Relaxed structures from a DFT study of SiH(NMe2)3 adsorbed on bare monoclinic ZrO2(-111)

They can include metastable forms and reference structures, such as a clean host or a free molecule. Learned potentials proposed many of the starting structures, and made any amorphous part.

A slab (C6H19N3O72SiZr36), relaxed in r2SCAN+rVV10 with the first 36 atoms held:
137
Lattice="11.9703 0 0 -4.9808 11.1149 0 0 0 30" pbc="T T F"
O 8.003 3.232 5
O 2.352 6.937 5
O -3.298 10.642 5
O 10.682 0.442 5.446
O 5.032 4.147 5.446
O -0.619 7.852 5.446
O 4.436 0.532 5.537
O -1.214 4.237 5.537
O 5.106 7.942 5.537
O 8.232 0.659 5.926
Zr 9.528 2.347 5.899
O 2.582 4.364 5.926
Zr 3.877 6.052 5.899
O -3.069 8.069 5.926
Zr -1.773 9.757 5.899
O 1.8 2.027 6.142
O 8.12 5.732 6.142
O 2.47 9.437 6.142
Zr 3.832 2.599 6.155
Zr -1.819 6.304 6.155
Zr 4.501 10.009 6.155
Zr 6.307 0.128 6.431
Zr 0.589 0.353 6.428
Zr 0.657 3.833 6.431
Zr 6.909 4.058 6.428
Zr 6.976 7.538 6.431
Zr 1.258 7.763 6.428
O 5.876 2.143 6.948
O 0.226 5.848 6.948
O 6.546 9.553 6.948
O -0.562 2.257 7.149
O 5.758 5.962 7.149
O 0.108 9.667 7.149
O 8.593 3.098 7.498
O 2.943 6.803 7.498
O -2.708 10.508 7.498
O 3.776 2.951 8.136
O -1.884 6.66 8.141
O 4.438 10.339 8.137
O 6.69 0.218 8.504
O 1.038 3.915 8.51
O 7.361 7.611 8.52
O 0.238 0.295 8.736
O 6.569 4.021 8.742
O 0.911 7.712 8.73
Zr 5.539 2.061 9.046
Zr -0.119 5.775 9.038
Zr 6.232 9.474 9.059
O 4.24 0.478 9.214
O -1.395 4.175 9.221
Zr -0.277 2.283 9.286
Zr 6.038 5.997 9.344
O 4.942 7.872 9.285
Zr 0.395 9.703 9.273
Zr 8.614 3.605 9.501
Zr 2.968 7.308 9.505
Zr -2.7 10.992 9.54
O 9.728 1.732 9.575
O 4.075 5.425 9.587
O -1.55 9.133 9.603
Zr 8.449 0.133 9.748
Zr 2.796 3.821 9.746
Zr -2.855 7.56 9.777
O 1.776 1.876 10.062
O 8.109 5.603 10.107
O 2.459 9.294 10.058
O 7.294 1.992 10.291
O 1.645 5.685 10.281
O -4.003 9.371 10.31
O 5.247 10.403 10.638
O 4.587 2.972 10.661
O -1.08 6.649 10.658
O -0.278 2.725 11.325
O 0.471 10.278 11.261
O 6.037 6.317 11.424
O 8.872 3.652 11.643
O 3.251 7.347 11.663
O -2.453 11.051 11.698
O 8.128 0.074 11.841
O 2.429 3.715 11.829
O -3.186 7.436 11.883
Zr 7.801 5.504 12.337
Zr 2.015 5.733 12.341
Zr 1.431 1.802 12.375
Zr 7.69 2.076 12.383
Zr 2.077 9.268 12.35
Zr -3.599 9.413 12.54
Zr 4.517 3.301 12.636
Zr -1.111 6.989 12.629
O 0.912 7.56 12.643
Zr 5.188 10.694 12.617
O 6.33 8.88 12.732
O 0.215 0.114 12.751
O 5.77 1.554 12.827
Zr -0.514 10.982 12.843
Zr -1.183 3.508 12.927
O 6.581 3.905 12.86
O 0.125 5.213 12.888
Zr 4.973 7.289 12.937
O -1.537 9.062 12.998
O 3.897 5.31 13.159
O 9.548 1.685 13.288
O -2.321 5.39 13.342
O 3.934 9.193 13.311
O 3.324 1.761 13.352
O 0.349 2.643 13.82
O 1 10.097 13.783
O 6.945 6.616 13.951
N -3.565 8.681 14.829
H -2.4 6.916 14.955
H -1.465 8.447 15.128
N 4.864 7.103 15.2
H -2.61 10.536 15.235
H -4.384 10.611 15.219
H 5.463 5.075 15.262
Si 6.784 7.674 15.266
C -2.405 7.935 15.353
C -3.532 9.992 15.498
H 3.747 5.347 15.624
H 6.189 9.018 15.584
H 2.889 7.661 15.746
H 4.043 8.993 15.674
H 7.981 5.162 15.788
C 4.757 5.744 15.754
C 3.929 7.949 15.947
H -2.481 7.835 16.441
H -3.53 9.889 16.591
N 7.263 6.888 16.727
C 7.87 5.582 16.789
H 4.99 5.761 16.824
H 4.098 7.843 17.027
H 8.87 5.619 17.25
H 7.264 4.883 17.385
H 6.591 8.463 17.931
C 7.071 7.487 18.025
H 8.026 7.63 18.556
H 6.436 6.861 18.671

A slab (C6H19N3O72SiZr36), relaxed in r2SCAN+rVV10 with the first 36 atoms held:
137
Lattice="11.9703 0 0 -4.9808 11.1149 0 0 0 30" pbc="T T F"
O 8.003 3.232 5
O 2.352 6.937 5
O -3.298 10.642 5
O 10.682 0.442 5.446
O 5.032 4.147 5.446
O -0.619 7.852 5.446
O 4.436 0.532 5.537
O -1.214 4.237 5.537
O 5.106 7.942 5.537
O 8.232 0.659 5.926
Zr 9.528 2.347 5.899
O 2.582 4.364 5.926
Zr 3.877 6.052 5.899
O -3.069 8.069 5.926
Zr -1.773 9.757 5.899
O 1.8 2.027 6.142
O 8.12 5.732 6.142
O 2.47 9.437 6.142
Zr 3.832 2.599 6.155
Zr -1.819 6.304 6.155
Zr 4.501 10.009 6.155
Zr 6.307 0.128 6.431
Zr 0.589 0.353 6.428
Zr 0.657 3.833 6.431
Zr 6.909 4.058 6.428
Zr 6.976 7.538 6.431
Zr 1.258 7.763 6.428
O 5.876 2.143 6.948
O 0.226 5.848 6.948
O 6.546 9.553 6.948
O -0.562 2.257 7.149
O 5.758 5.962 7.149
O 0.108 9.667 7.149
O 8.593 3.098 7.498
O 2.943 6.803 7.498
O -2.708 10.508 7.498
O 3.781 2.961 8.129
O -1.874 6.659 8.135
O 4.436 10.384 8.147
O 6.707 0.212 8.517
O 1.035 3.921 8.505
O 7.363 7.617 8.513
O 0.241 0.308 8.738
O 6.566 4.002 8.742
O 0.919 7.722 8.736
Zr -0.114 5.771 9.045
Zr 5.563 2.058 9.054
Zr 6.188 9.492 9.063
O 4.253 0.473 9.185
O -1.407 4.179 9.226
O 4.918 7.876 9.179
Zr -0.274 2.293 9.295
Zr 6.046 5.991 9.281
Zr 0.397 9.708 9.279
Zr 8.61 3.579 9.536
Zr 2.973 7.319 9.507
Zr -2.682 11.023 9.504
O 9.744 1.724 9.616
O 4.096 5.427 9.605
O -1.56 9.132 9.598
Zr 2.801 3.832 9.731
Zr -2.855 7.545 9.74
Zr 8.467 0.135 9.814
O 1.79 1.896 10.056
O 8.112 5.576 10.082
O 2.453 9.314 10.101
O 7.296 1.976 10.326
O 1.644 5.682 10.281
O -4.006 9.399 10.287
O 4.543 2.93 10.645
O -1.082 6.656 10.662
O 5.217 10.321 10.688
O -0.236 2.803 11.303
O 6.091 6.537 11.295
O 0.414 10.227 11.293
O 3.268 7.321 11.621
O -2.385 11.054 11.642
O 8.917 3.624 11.747
O 2.47 3.77 11.844
O -3.19 7.485 11.832
O 8.153 0.096 11.965
Zr 1.425 1.842 12.348
Zr 2.108 9.252 12.348
Zr 7.771 5.556 12.351
Zr 2.059 5.782 12.35
Zr -3.622 9.483 12.358
Zr 7.656 2.098 12.511
O 0.235 0.158 12.634
Zr 4.488 3.3 12.614
O 6.504 3.893 12.574
Zr -1.135 7.078 12.627
O 0.908 7.601 12.614
O 5.721 1.542 12.821
Zr 5.203 10.638 12.77
Zr -1.125 3.69 12.905
O 0.144 5.306 12.926
Zr 5.134 7.22 12.899
Zr -0.535 10.972 12.876
O 6.455 8.92 12.954
O 9.742 1.629 13.309
O 3.91 5.374 13.275
O -2.319 5.554 13.327
O -1.752 9.089 13.269
O 3.959 9.056 13.328
O 3.298 1.752 13.359
O 0.39 2.701 13.795
O 6.667 6.334 13.801
O 0.991 10.064 13.786
H 9.974 3.368 14.697
Si 9.63 1.875 15.049
N 7.822 2.179 14.966
H 6.978 0.229 15.133
H 0.154 0.789 15.15
N 10.128 0.039 15.175
H 8.141 4.288 15.15
H 6.464 3.767 15.304
H 6.99 10.143 15.403
H 5.887 1.546 15.49
C 7.497 3.504 15.546
C 11.54 0.009 15.638
C 6.919 1.204 15.607
H 3.396 10.036 15.647
H 4.91 9.161 15.786
H -0.569 3.953 15.983
C 4.431 10.13 15.958
N 10.17 2.38 16.639
H 7.613 3.484 16.635
H 11.602 0.156 16.721
H 7.124 1.122 16.681
C -0.919 3.496 16.907
H 4.48 10.326 17.033
H -0.029 3.164 17.46
H -1.418 4.267 17.513
H 9.012 0.986 17.715
C 9.779 1.74 17.877
H 10.623 1.262 18.398
H 9.359 2.483 18.57

A slab (C6H19N3O72SiZr36), relaxed in r2SCAN+rVV10 with the first 36 atoms held:
137
Lattice="11.9703 0 0 -4.9808 11.1149 0 0 0 30" pbc="T T F"
O 8.003 3.232 5
O 2.352 6.937 5
O -3.298 10.642 5
O 10.682 0.442 5.446
O 5.032 4.147 5.446
O -0.619 7.852 5.446
O 4.436 0.532 5.537
O -1.214 4.237 5.537
O 5.106 7.942 5.537
O 8.232 0.659 5.926
Zr 9.528 2.347 5.899
O 2.582 4.364 5.926
Zr 3.877 6.052 5.899
O -3.069 8.069 5.926
Zr -1.773 9.757 5.899
O 1.8 2.027 6.142
O 8.12 5.732 6.142
O 2.47 9.437 6.142
Zr 3.832 2.599 6.155
Zr -1.819 6.304 6.155
Zr 4.501 10.009 6.155
Zr 6.307 0.128 6.431
Zr 0.589 0.353 6.428
Zr 0.657 3.833 6.431
Zr 6.909 4.058 6.428
Zr 6.976 7.538 6.431
Zr 1.258 7.763 6.428
O 5.876 2.143 6.948
O 0.226 5.848 6.948
O 6.546 9.553 6.948
O -0.562 2.257 7.149
O 5.758 5.962 7.149
O 0.108 9.667 7.149
O 8.593 3.098 7.498
O 2.943 6.803 7.498
O -2.708 10.508 7.498
O 3.775 2.953 8.132
O -1.877 6.65 8.137
O 4.439 10.37 8.142
O 6.7 0.209 8.516
O 1.036 3.922 8.51
O 7.365 7.616 8.513
O 0.242 0.309 8.743
O 6.566 4.005 8.738
O 0.917 7.718 8.735
Zr 5.549 2.062 9.047
Zr -0.108 5.773 9.045
Zr 6.202 9.486 9.059
O 4.254 0.474 9.207
O -1.401 4.178 9.229
O 4.922 7.876 9.194
Zr -0.28 2.299 9.322
Zr 6.045 5.99 9.282
Zr 0.395 9.703 9.285
Zr 8.62 3.59 9.526
Zr 2.972 7.316 9.512
Zr -2.686 11.021 9.508
O 9.736 1.72 9.611
O 4.09 5.43 9.591
O -1.566 9.132 9.584
Zr 2.801 3.839 9.738
Zr -2.851 7.542 9.744
Zr 8.47 0.116 9.788
O 1.781 1.901 10.067
O 8.109 5.578 10.083
O 2.45 9.306 10.094
O 7.297 1.976 10.301
O 1.641 5.682 10.291
O -4.002 9.394 10.289
O 4.556 2.958 10.643
O -1.071 6.669 10.66
O 5.232 10.323 10.677
O -0.283 2.772 11.347
O 6.074 6.497 11.306
O 0.394 10.17 11.31
O 3.255 7.314 11.63
O -2.388 11.051 11.645
O 8.912 3.624 11.733
O 2.47 3.765 11.846
O -3.191 7.477 11.834
O 8.149 0.065 11.916
Zr 1.42 1.841 12.338
Zr 7.652 2.071 12.403
Zr 7.764 5.544 12.359
Zr 2.045 5.772 12.367
Zr 2.099 9.251 12.369
Zr -3.615 9.476 12.363
O 0.232 0.154 12.64
Zr 4.49 3.288 12.625
Zr -1.131 7.057 12.628
O 5.708 1.527 12.747
O 6.52 3.871 12.654
O 0.909 7.588 12.676
Zr 5.208 10.632 12.742
O 0.124 5.276 12.93
Zr 5.127 7.211 12.905
O 6.452 8.916 12.937
Zr -0.529 10.968 12.893
Zr -1.164 3.644 13.018
O 9.644 1.62 13.333
O 3.901 5.374 13.285
O -2.323 5.541 13.326
O -1.753 9.078 13.279
O 3.967 9.063 13.323
O 3.303 1.749 13.364
O 0.422 2.703 13.805
O 6.669 6.342 13.808
O 1.021 10.114 13.803
H 7.712 1.782 14.464
H 0.078 0.983 15.041
Si 9.144 1.566 15.067
H 7.919 4.085 15.054
N 10.16 0.022 15.195
N 9.881 3.247 15.283
H 7.13 10.352 15.377
C 11.578 0.171 15.59
H 6.307 1.511 15.729
C 8.788 4.159 15.71
H 9.14 5.189 15.673
H 5.148 9.108 15.712
H 3.557 9.889 15.753
H -0.152 2.797 16.037
C 4.612 10.024 15.978
H -0.642 4.48 16.185
C -0.993 3.445 16.258
N 8.226 1.363 16.564
H 11.667 0.354 16.668
C 6.796 1.506 16.704
H 8.462 3.916 16.727
H 4.736 10.181 17.052
H 6.519 2.433 17.233
H 6.378 0.666 17.276
H -1.343 3.287 17.283
H 9.942 1.154 17.766
C 8.862 1.275 17.859
H 8.477 0.425 18.442
H 8.685 2.179 18.464

A slab (C6H19N3O72SiZr36), relaxed in r2SCAN+rVV10 with the first 36 atoms held:
137
Lattice="11.9703 0 0 -4.9808 11.1149 0 0 0 30" pbc="T T F"
O 8.003 3.232 5
O 2.352 6.937 5
O -3.298 10.642 5
O 10.682 0.442 5.446
O 5.032 4.147 5.446
O -0.619 7.852 5.446
O 4.436 0.532 5.537
O -1.214 4.237 5.537
O 5.106 7.942 5.537
O 8.232 0.659 5.926
Zr 9.528 2.347 5.899
O 2.582 4.364 5.926
Zr 3.877 6.052 5.899
O -3.069 8.069 5.926
Zr -1.773 9.757 5.899
O 1.8 2.027 6.142
O 8.12 5.732 6.142
O 2.47 9.437 6.142
Zr 3.832 2.599 6.155
Zr -1.819 6.304 6.155
Zr 4.501 10.009 6.155
Zr 6.307 0.128 6.431
Zr 0.589 0.353 6.428
Zr 0.657 3.833 6.431
Zr 6.909 4.058 6.428
Zr 6.976 7.538 6.431
Zr 1.258 7.763 6.428
O 5.876 2.143 6.948
O 0.226 5.848 6.948
O 6.546 9.553 6.948
O -0.562 2.257 7.149
O 5.758 5.962 7.149
O 0.108 9.667 7.149
O 8.593 3.098 7.498
O 2.943 6.803 7.498
O -2.708 10.508 7.498
O 3.773 2.967 8.135
O -1.871 6.664 8.137
O 4.448 10.363 8.137
O 6.693 0.216 8.508
O 1.049 3.92 8.514
O 7.364 7.627 8.518
O 0.242 0.304 8.736
O 6.564 4.017 8.748
O 0.911 7.713 8.736
Zr -0.107 5.769 9.044
Zr 6.217 9.481 9.048
Zr 5.528 2.083 9.067
O 4.245 0.467 9.18
O -1.396 4.176 9.193
O 4.921 7.887 9.211
Zr -0.268 2.296 9.29
Zr 6.035 6.009 9.339
Zr 0.395 9.709 9.279
Zr 8.622 3.592 9.494
Zr 2.97 7.322 9.508
Zr -2.68 11.023 9.517
O 9.748 1.722 9.598
O 4.087 5.44 9.63
O -1.556 9.133 9.611
Zr 8.448 0.13 9.745
Zr -2.843 7.549 9.748
Zr 2.825 3.813 9.779
O 1.773 1.887 10.076
O 8.127 5.589 10.062
O 2.442 9.311 10.057
O 7.311 1.977 10.28
O 1.651 5.69 10.293
O -4.003 9.391 10.298
O 4.53 2.902 10.666
O -1.086 6.638 10.667
O 5.237 10.354 10.669
O -0.249 2.811 11.317
O 0.42 10.246 11.299
O 6.11 6.517 11.353
O 8.932 3.654 11.649
O 3.25 7.409 11.668
O -2.4 11.049 11.657
O 8.109 0.069 11.84
O 2.447 3.743 11.887
O -3.188 7.453 11.851
Zr 7.826 5.473 12.247
Zr 2.015 5.784 12.335
Zr 1.45 1.836 12.378
Zr 7.667 2.071 12.359
O 6.517 3.884 12.399
Zr 2.085 9.28 12.356
Zr -3.626 9.466 12.374
Zr -1.141 7.019 12.646
O 0.879 7.596 12.614
Zr 5.184 10.738 12.642
O 0.22 0.16 12.656
Zr 4.509 3.339 12.747
O 5.779 1.544 12.906
Zr -1.167 3.549 12.923
O 0.125 5.254 12.936
O 6.436 8.92 12.933
Zr -0.523 10.985 12.901
Zr 5.03 7.322 12.963
O 3.914 5.404 13.116
O 9.56 1.663 13.258
O -2.329 5.46 13.336
O -1.759 9.069 13.273
O 3.963 9.219 13.349
O 3.307 1.719 13.379
O 0.348 2.652 13.819
O 6.684 6.222 13.841
O 0.99 10.074 13.806
H 7.411 4.346 14.846
N 5.069 3.828 15.075
H 2.81 6.497 15.102
H 3.12 4.654 15.231
Si 6.243 5.292 15.186
H 6.72 2.497 15.324
N 4.884 6.945 15.251
H 5.125 1.786 15.615
H 6.684 8.024 15.59
H 3.183 8.138 15.626
H 5.208 9.014 15.586
C 5.735 2.683 15.743
H 3.241 2.959 15.683
C 3.744 3.928 15.733
C 3.497 7.091 15.709
C 5.638 8.052 15.887
H 8.773 5.052 16.319
H 5.855 2.875 16.816
H 3.84 4.209 16.787
N 6.791 5.522 16.815
H 3.347 6.784 16.752
H 5.589 7.998 16.978
C 8.148 5.188 17.201
H 4.938 5.983 17.685
H 8.192 4.264 17.799
H 8.582 5.993 17.809
C 5.956 5.734 17.974
H 5.914 4.833 18.606
H 6.338 6.548 18.607

A slab (C6H19N3O72SiZr36), relaxed in r2SCAN+rVV10 with the first 36 atoms held:
137
Lattice="11.9703 0 0 -4.9808 11.1149 0 0 0 30" pbc="T T F"
O 8.003 3.232 5
O 2.352 6.937 5
O -3.298 10.642 5
O 10.682 0.442 5.446
O 5.032 4.147 5.446
O -0.619 7.852 5.446
O 4.436 0.532 5.537
O -1.214 4.237 5.537
O 5.106 7.942 5.537
O 8.232 0.659 5.926
Zr 9.528 2.347 5.899
O 2.582 4.364 5.926
Zr 3.877 6.052 5.899
O -3.069 8.069 5.926
Zr -1.773 9.757 5.899
O 1.8 2.027 6.142
O 8.12 5.732 6.142
O 2.47 9.437 6.142
Zr 3.832 2.599 6.155
Zr -1.819 6.304 6.155
Zr 4.501 10.009 6.155
Zr 6.307 0.128 6.431
Zr 0.589 0.353 6.428
Zr 0.657 3.833 6.431
Zr 6.909 4.058 6.428
Zr 6.976 7.538 6.431
Zr 1.258 7.763 6.428
O 5.876 2.143 6.948
O 0.226 5.848 6.948
O 6.546 9.553 6.948
O -0.562 2.257 7.149
O 5.758 5.962 7.149
O 0.108 9.667 7.149
O 8.593 3.098 7.498
O 2.943 6.803 7.498
O -2.708 10.508 7.498
O 3.777 2.956 8.14
O -1.875 6.669 8.136
O 4.432 10.364 8.139
O 6.686 0.214 8.526
O 1.058 3.919 8.511
O 7.362 7.623 8.51
O 0.246 0.305 8.742
O 6.55 4.013 8.744
O 0.915 7.73 8.732
Zr -0.113 5.758 9.036
Zr 6.197 9.489 9.037
Zr 5.547 2.083 9.089
O 4.244 0.462 9.207
O -1.388 4.172 9.186
O 4.924 7.879 9.204
Zr -0.279 2.31 9.309
Zr 6.055 5.993 9.301
Zr 0.376 9.716 9.298
Zr 8.594 3.591 9.525
Zr 2.974 7.303 9.479
Zr -2.687 11.014 9.507
O 9.739 1.714 9.575
O 4.087 5.433 9.609
O -1.559 9.131 9.635
Zr 8.443 0.177 9.776
Zr 2.824 3.816 9.756
Zr -2.862 7.511 9.758
O 1.782 1.89 10.083
O 8.107 5.603 10.082
O 2.441 9.308 10.073
O 7.299 1.982 10.342
O 1.645 5.703 10.28
O -4.016 9.373 10.3
O 4.544 2.92 10.687
O -1.088 6.629 10.651
O 5.229 10.348 10.663
O -0.287 2.75 11.346
O 6.066 6.478 11.323
O 0.442 10.259 11.395
O 9.029 3.644 11.575
O 3.273 7.383 11.625
O -2.381 11 11.657
O 8.114 0.056 11.9
O 2.45 3.811 11.876
O -3.166 7.453 11.883
Zr 2.242 9.198 12.221
Zr 1.375 1.879 12.34
Zr 1.978 5.811 12.34
Zr 7.808 5.454 12.442
Zr -3.64 9.449 12.353
Zr 7.787 2.164 12.52
O 6.44 3.806 12.497
Zr -1.121 7 12.615
O 0.895 7.643 12.598
Zr 5.203 10.711 12.638
O 0.261 0.145 12.659
Zr 4.448 3.496 12.721
O 0.118 5.274 12.906
Zr 5.175 7.253 12.897
O 6.454 8.928 12.941
Zr -0.675 10.867 12.931
Zr -1.303 3.544 13.007
O 3.455 1.724 13.139
O 9.745 1.538 13.22
O 3.852 5.462 13.296
O -1.733 9.117 13.331
O -2.276 5.518 13.392
O 3.98 9.143 13.376
O 6.017 1.46 13.709
O 0.416 2.696 13.829
O 6.652 6.316 13.831
O 1.126 9.92 13.898
H 1.66 10.511 14.438
H 2.256 1.268 15.051
H 8.239 1.417 15.188
Si 5.316 1.613 15.175
H 2.518 3.189 15.194
N 4.654 3.261 15.182
H 6.658 3.987 15.283
N 4.128 0.297 15.412
H 5.415 5.201 15.486
H -2.813 10.663 15.463
C 2.688 0.49 15.668
C 5.682 4.177 15.737
C 3.345 3.602 15.773
H 3.246 4.688 15.762
H -0.913 9.362 15.872
C 7.934 1.492 16.233
H 0.633 10.127 16.256
C -0.441 10.267 16.259
N 6.498 1.384 16.386
H 8.318 2.448 16.614
H 2.506 0.738 16.72
H 8.438 0.684 16.778
H 3.26 3.26 16.812
H 5.759 4.069 16.825
H -0.774 10.423 17.291
C 6.088 1.433 17.777
H 4.999 1.456 17.863
H 6.448 0.556 18.331
H 6.479 2.328 18.278
